Relaxed structures: R-3 ZnSnF6(11-20) on I41/amd ZrSiO4(110)

2 cells of ZnSnF6(11-20) on 3 of ZrSiO4(110), with [1-10-1] along [1-1-1]; the film is strained by +3.7% and +0.1% in the plane and −0.1% along its normal. The learned potential PET-MAD placed the film on the substrate, for up to three pairs of terminations. DFT then relaxed up to 6 Å on each side of the interface, with the rest of the substrate held and the rest of the film rigid, and the same atoms of each slab alone.

The interface (96 F, 96 O, 24 Si, 16 Sn, 16 Zn and 24 Zr atoms), relaxed in r2SCAN+rVV10:
272
Lattice="5.5484 0 0 -1.398 15.1266 0 0 0 53.76" pbc="T T F"
O 4.196 1.093 7.206
O 4.6 3.938 7.192
O 1.88 6.136 7.206
O 2.284 8.98 7.192
O -0.435 11.178 7.206
O -0.031 14.023 7.192
Si 4.391 2.52 7.994
Si 2.075 7.562 7.994
Si -0.24 12.604 7.994
Zr 0.456 5.04 8.237
Zr 3.689 10.082 8.237
Zr 1.373 15.125 8.237
O 3.038 2.237 8.937
O 0.722 7.279 8.937
O 3.955 12.321 8.937
O 0.185 2.816 8.951
O 3.418 7.858 8.951
O 1.102 12.901 8.951
O 1.321 0.418 9.637
O 1.903 4.628 9.646
O 4.554 5.46 9.637
O -0.412 9.671 9.646
O 2.239 10.502 9.637
O 2.821 14.713 9.646
Si 5.547 0.001 10.494
Zr 1.616 2.522 10.466
Si 3.232 5.043 10.494
Zr -0.699 7.564 10.466
Si 0.916 10.085 10.494
Zr 2.534 12.606 10.466
O 3.372 3.679 11.349
O 1.057 8.722 11.349
O -1.259 13.764 11.349
O 5.413 1.362 11.354
O 3.097 6.404 11.354
O 0.782 11.446 11.354
O 2.636 1.364 11.946
O 0.598 3.677 11.948
O 0.321 6.406 11.946
O 3.831 8.719 11.948
O 3.554 11.449 11.946
O 1.516 13.761 11.948
Si 2.774 0 12.814
Zr 4.391 2.521 12.814
Si 0.459 5.042 12.814
Zr 2.075 7.563 12.814
Si 3.692 10.084 12.814
Zr -0.24 12.605 12.814
O 4.078 0.438 13.675
O 4.703 4.604 13.675
O 1.763 5.481 13.675
O 2.387 9.646 13.675
O -0.552 10.523 13.675
O 0.072 14.688 13.675
O 0.312 2.083 14.288
O 2.921 2.959 14.288
O 3.545 7.125 14.288
O 0.605 8.002 14.288
O 1.23 12.167 14.288
O 3.838 13.044 14.288
Zr 0 0 15.149
Si 1.616 2.521 15.149
Zr 3.233 5.042 15.149
Si -0.699 7.563 15.149
Zr 0.918 10.084 15.149
Si 2.534 12.605 15.149
O 1.762 1.153 16.011
O 1.471 3.889 16.011
O -0.553 6.195 16.011
O 4.704 8.932 16.011
O 2.68 11.237 16.011
O 2.388 13.974 16.011
O 4.537 1.153 16.623
O 4.245 3.889 16.623
O 2.221 6.195 16.623
O 1.929 8.932 16.623
O -0.094 11.237 16.623
O -0.386 13.974 16.623
Zr 2.774 0 17.485
Si 4.391 2.521 17.485
Zr 0.459 5.042 17.485
Si 2.075 7.563 17.485
Zr 3.692 10.084 17.485
Si -0.24 12.605 17.485
O 3.086 2.083 18.346
O 0.147 2.959 18.346
O 0.771 7.125 18.346
O 3.38 8.002 18.346
O 4.004 12.167 18.346
O 1.064 13.044 18.346
O 1.304 0.438 18.959
O 1.929 4.604 18.959
O 4.537 5.481 18.959
O -0.387 9.646 18.959
O 2.222 10.523 18.959
O 2.846 14.688 18.959
Si 0 0 19.82
Zr 1.616 2.521 19.82
Si 3.233 5.042 19.82
Zr -0.699 7.563 19.82
Si 0.918 10.084 19.82
Zr 2.534 12.605 19.82
O 5.401 1.36 20.7
O 3.381 3.666 20.675
O 3.094 6.404 20.684
O 1.065 8.711 20.658
O 0.78 11.45 20.691
O -1.242 13.757 20.683
O 2.636 1.357 21.261
O 0.632 3.641 21.328
O 0.336 6.367 21.267
O 3.838 8.744 21.292
O 3.551 11.473 21.297
O 1.541 13.739 21.315
Si 2.767 0.001 22.119
Zr 2.062 7.573 22.14
Zr 4.369 2.543 22.172
Si 0.48 5.025 22.169
Si 3.677 10.104 22.166
Zr -0.225 12.59 22.17
O 4.064 0.455 22.993
O 4.671 4.578 22.958
O 2.363 9.708 23.017
O -0.548 10.574 23.004
O 0.044 14.695 22.957
O 1.743 5.453 23.083
O 0.547 8.02 23.464
O 3.487 7.182 23.59
O 2.876 2.849 23.663
O 3.853 13.043 23.674
O 0.268 2.106 23.776
O 1.195 12.272 23.816
Zr 5.53 0.017 24.37
Si 4.845 7.587 24.438
Zr 3.34 5.162 24.475
Zr 0.841 9.989 24.495
Si 1.665 2.333 24.625
Si 2.551 12.701 24.622
O -0.567 6.182 25.184
O -0.765 8.961 25.258
O 1.626 0.844 25.368
O 2.656 14.151 25.421
F 1.994 8.699 25.615
O 2.73 11.379 25.561
O 1.702 3.481 25.779
F 4.247 3.913 25.862
F 2.468 6.02 26.16
F 4.024 1.559 26.432
F 0.4 10.729 26.473
Zn 1.471 15.081 26.949
F 1.118 13.091 27.03
Zn 2.347 7.674 27.202
Sn 2.968 3.216 27.294
Sn 2.035 11.383 27.445
F -0.381 14.791 27.89
F 2.4 9.535 28.034
F 0.646 7.188 28.059
F 3.772 11.945 28.168
F 2.494 1.664 28.344
F 4.288 4.244 28.296
F 1.649 4.16 28.491
F 3.539 7.089 28.649
F 2.644 14.621 28.65
F -0.112 1.89 29.054
F -0.561 9.452 29.092
F 1.074 11.663 29.137
Sn 0.152 0.005 29.618
Zn 0.044 3.795 29.698
Sn -0.393 7.582 29.69
Zn -0.772 11.349 29.824
F -0.159 5.72 30.298
F -1.018 13.285 30.313
F 1.816 0.412 30.614
F 1.288 8.06 30.611
F 3.773 3.311 30.671
F 3.062 10.783 30.674
F 4.662 0.456 31.241
F 1.024 3.247 31.304
F 4.054 7.985 31.271
F 0.257 10.788 31.45
F 2.494 5.614 31.58
F 1.804 13.164 31.572
Sn 2.686 3.754 32.24
Zn 2.335 7.534 32.242
Sn 1.987 11.317 32.24
Zn 1.636 15.098 32.242
F 2.862 1.9 32.92
F 2.163 9.463 32.92
F 4.39 4.256 33.119
F 0.593 7.032 33.124
F 3.691 11.82 33.119
F -0.106 14.595 33.124
F 1.646 4.26 33.849
F 0.947 11.823 33.849
F 3.401 7.036 33.862
F 2.702 14.6 33.862
F 0.1 1.829 34.059
F -0.599 9.393 34.059
Zn -0.09 3.753 34.74
Sn -0.438 7.536 34.737
Zn -0.789 11.316 34.74
Sn -1.137 15.099 34.737
F -0.261 5.682 35.417
F -0.96 13.245 35.417
F 1.965 0.475 35.617
F 3.717 3.25 35.621
F 1.266 8.038 35.617
F 3.018 10.813 35.621
F 4.77 0.478 36.347
F 4.071 8.042 36.347
F 0.976 3.255 36.36
F 0.277 10.818 36.36
F 2.525 5.611 36.557
F 1.826 13.175 36.557
Sn 2.686 3.754 37.235
Zn 2.335 7.534 37.237
Sn 1.987 11.317 37.235
Zn 1.636 15.098 37.237
F 2.862 1.9 37.914
F 2.163 9.463 37.914
F 4.39 4.256 38.114
F 0.593 7.032 38.118
F 3.691 11.82 38.114
F -0.106 14.595 38.118
F 1.646 4.26 38.844
F 0.947 11.823 38.844
F 3.401 7.036 38.857
F 2.702 14.6 38.857
F 0.1 1.829 39.054
F -0.599 9.393 39.054
Zn -0.09 3.753 39.734
Sn -0.438 7.536 39.732
Zn -0.789 11.316 39.734
Sn -1.137 15.099 39.732
F -0.261 5.682 40.412
F -0.96 13.245 40.412
F 3.698 3.245 40.551
F 2.999 10.808 40.551
F 1.931 0.459 40.681
F 1.232 8.022 40.681
F 4.714 0.471 41.305
F 4.015 8.034 41.305
F 0.949 3.269 41.401
F 0.25 10.833 41.401
F 2.469 5.624 41.585
F 1.77 13.187 41.585
Sn 2.706 3.76 42.168
Sn 2.007 11.323 42.168
Zn 2.327 7.537 42.342
Zn 1.628 15.1 42.342
F 2.904 1.938 42.886
F 2.205 9.501 42.886
F 4.432 4.279 42.993
F 3.733 11.842 42.993
F 0.586 7.12 43.243
F -0.113 14.684 43.243
F 1.843 4.229 43.902
F 3.54 7.079 43.854
F 1.144 11.792 43.902
F 2.841 14.642 43.854
F -0.007 1.967 44.414
F -0.706 9.53 44.414
Zn 0.027 3.838 44.513
Zn -0.672 11.402 44.513
Sn -0.405 7.523 44.964
Sn -1.104 15.086 44.964
F -0.263 5.481 45.385
F -0.962 13.045 45.385
F 1.996 0.44 45.667
F 1.297 8.004 45.667
F 4.802 0.227 46.526
F 4.103 7.79 46.526

The strained slab of R-3 ZnSnF6(11-20) alone (96 F, 16 Sn and 16 Zn atoms), relaxed in r2SCAN+rVV10:
128
Lattice="5.5484 0 0 -1.398 15.1266 0 0 0 34.56" pbc="T T F"
F 3.679 3.526 6.759
F 2.979 11.089 6.759
F 0.944 3.272 7.651
F 0.244 10.835 7.651
F 2.489 5.8 7.908
F 1.79 13.363 7.909
Sn 2.65 3.771 8.326
Sn 1.951 11.334 8.326
F 2.969 1.767 8.85
Zn 2.223 7.454 8.765
F 2.269 9.33 8.85
Zn 1.524 15.017 8.765
F 4.257 4.223 9.426
F 0.415 7.081 9.386
F 3.558 11.784 9.425
F -0.283 14.645 9.386
F 1.672 4.181 10.047
F 0.972 11.744 10.046
F 3.374 7.026 10.278
F 2.675 14.59 10.279
F 0.054 1.797 10.401
F -0.645 9.36 10.4
Zn -0.076 3.761 10.924
Zn -0.775 11.324 10.923
Sn -0.455 7.539 11.112
Sn -1.154 15.102 11.113
F -0.215 5.677 11.685
F -0.914 13.24 11.685
F 1.994 0.465 11.883
F 1.295 8.028 11.883
F 3.779 3.262 11.966
F 3.08 10.825 11.966
F 1.023 3.277 12.595
F 0.324 10.841 12.595
F 4.801 0.487 12.723
F 4.102 8.05 12.724
F 2.536 5.623 12.888
F 1.836 13.187 12.887
Sn 2.69 3.753 13.536
Zn 2.339 7.533 13.538
Sn 1.991 11.316 13.536
Zn 1.64 15.096 13.538
F 2.867 1.899 14.216
F 2.168 9.462 14.216
F 4.395 4.255 14.415
F 0.597 7.03 14.42
F 3.696 11.818 14.415
F -0.101 14.593 14.42
F 1.651 4.259 15.146
F 0.952 11.822 15.146
F 3.405 7.035 15.159
F 2.707 14.598 15.159
F 0.104 1.828 15.356
F -0.594 9.391 15.356
Zn -0.086 3.751 16.036
Sn -0.433 7.534 16.033
Zn -0.784 11.315 16.036
Sn -1.132 15.098 16.033
F -0.257 5.68 16.713
F -0.956 13.244 16.713
F 1.97 0.473 16.913
F 3.721 3.248 16.917
F 1.271 8.037 16.913
F 3.022 10.812 16.917
F 4.774 0.477 17.643
F 4.075 8.04 17.643
F 0.981 3.253 17.656
F 0.282 10.816 17.656
F 2.529 5.61 17.853
F 1.83 13.173 17.853
Sn 2.69 3.753 18.531
Zn 2.339 7.533 18.533
Sn 1.991 11.316 18.531
Zn 1.64 15.096 18.533
F 2.867 1.899 19.211
F 2.168 9.462 19.211
F 4.395 4.255 19.41
F 0.597 7.03 19.415
F 3.696 11.818 19.41
F -0.101 14.593 19.415
F 1.651 4.259 20.14
F 0.952 11.822 20.14
F 3.405 7.035 20.154
F 2.707 14.598 20.154
F 0.104 1.828 20.35
F -0.594 9.391 20.35
Zn -0.086 3.751 21.031
Sn -0.433 7.534 21.028
Zn -0.784 11.315 21.031
Sn -1.132 15.098 21.028
F -0.257 5.68 21.708
F -0.956 13.244 21.708
F 3.703 3.243 21.847
F 3.004 10.807 21.847
F 1.935 0.457 21.977
F 1.236 8.021 21.977
F 4.718 0.47 22.601
F 4.019 8.033 22.601
F 0.954 3.268 22.697
F 0.255 10.831 22.697
F 2.473 5.622 22.881
F 1.774 13.186 22.881
Sn 2.711 3.758 23.464
Sn 2.012 11.322 23.464
Zn 2.331 7.535 23.638
Zn 1.632 15.099 23.638
F 2.908 1.937 24.182
F 2.209 9.5 24.182
F 4.436 4.277 24.289
F 3.737 11.841 24.289
F 0.59 7.119 24.539
F -0.109 14.682 24.539
F 3.544 7.078 25.15
F 2.845 14.641 25.15
F 1.848 4.227 25.198
F 1.149 11.791 25.198
F -0.003 1.965 25.71
F -0.702 9.528 25.71
Zn 0.032 3.837 25.809
Zn -0.667 11.4 25.809
Sn -0.401 7.521 26.26
Sn -1.1 15.084 26.26
F -0.259 5.48 26.681
F -0.958 13.043 26.681
F 2 0.439 26.963
F 1.301 8.002 26.963
F 4.807 0.226 27.823
F 4.108 7.789 27.823
